Relaxed structures: amorphous Si50B33Al17 oxide

A learned potential made each cell by melting and quenching, and DFT then relaxed it at 0 K.

A cell of the glass, with its volume free (Al6B12O63Si18), relaxed in r2SCAN+rVV10:
99
Lattice="11.0209 0 0 0 11.0209 0 0 0 11.0209" pbc="T T T"
O 4.63 0.501 0.143
O 10.964 8.939 0.377
Al 9.141 9.008 0.374
O 2.673 9.769 0.358
O 8.297 7.518 0.46
Si 7.029 6.592 0.639
B 3.304 5.929 0.676
O 4.558 2.809 0.75
O 7.243 4.979 0.856
O 3.708 7.095 1.193
Si 3.812 10.548 1.155
O 2.763 4.906 1.347
O 4.848 9.431 1.74
B 7.919 4.483 1.943
O 6.206 7.14 1.945
B 4.642 2.734 2.119
Si 4.797 7.878 2.12
Al 0.041 8.656 2.168
O 9.453 9.572 2.165
O 7.866 3.168 2.301
O 3.176 0.422 2.359
O 10.757 7.002 2.478
O 7.775 0.547 2.721
O 5.581 1.967 2.725
B 2.966 4.519 2.669
O 8.599 5.399 2.679
O 3.839 3.515 2.925
Si 7.139 1.983 3.127
O 1.218 9.466 3.066
Al 1.825 11.006 3.301
Si 9.869 6.052 3.4
Si 8.764 10.467 3.358
O 2.319 5.181 3.654
O 4.412 7.73 3.697
O 10.754 4.773 3.901
O 0.963 1.149 4.168
O 7.973 9.362 4.236
O 9.827 0.189 4.302
O 9.271 6.97 4.625
O 7.295 2.154 4.722
Si 1.139 4.827 4.702
B 10.767 1.092 4.766
O 6.698 7.298 5.046
Si 5.16 7.664 5.101
Si 8.153 8.018 5.113
O 1.497 3.493 5.522
O 10.45 1.896 5.818
O 0.934 5.986 5.828
O 6.574 4.412 5.932
Si 7.023 2.887 6.141
O 3.954 3.758 6.123
O 4.408 6.528 6.134
O 4.721 8.853 6.146
O 8.431 8.46 6.636
Al 5.098 4.881 6.662
O 2.191 10.661 6.681
Si 2.557 3.376 6.751
O 10.341 4.494 6.797
B 0.023 5.672 6.806
O 10.906 9.306 6.761
Si 9.967 2.92 6.945
O 5.943 2.052 7.031
O 8.369 2.842 7.022
O 2.282 8.101 6.998
Si 3.842 7.849 7.112
B 2.985 0.602 7.267
O 2.507 1.866 7.321
Si 1.387 9.421 7.358
Si 9.517 9.165 7.6
O 10.801 6.646 7.726
O 4.19 0.269 7.83
O 2.197 4.364 7.986
O 9.077 10.622 8.12
Si 5.463 1.189 8.301
O 10.479 2.477 8.433
O 5.193 5.13 8.37
O 4.301 7.59 8.624
O 6.646 0.232 8.825
B 9.969 6.865 8.786
O 9.564 8.179 8.938
O 1.282 9.598 8.924
Si 8.174 0.19 9.353
Si 4.823 6.253 9.403
O 5.022 2.174 9.539
B 9.624 2.599 9.53
O 9.551 5.873 9.614
Al 2.107 4.44 9.684
O 8.661 1.684 9.776
B 10.389 4.882 10.089
O 2.082 2.768 10.319
O 0.672 5.154 10.268
O 3.454 5.653 10.29
O 9.81 3.653 10.381
O 5.958 6.681 10.427
B 1.402 1.728 10.482
Al 1.175 9.891 10.582
O 8.336 10.279 10.625
O 0.785 0.658 10.721
B 4.758 1.821 10.835
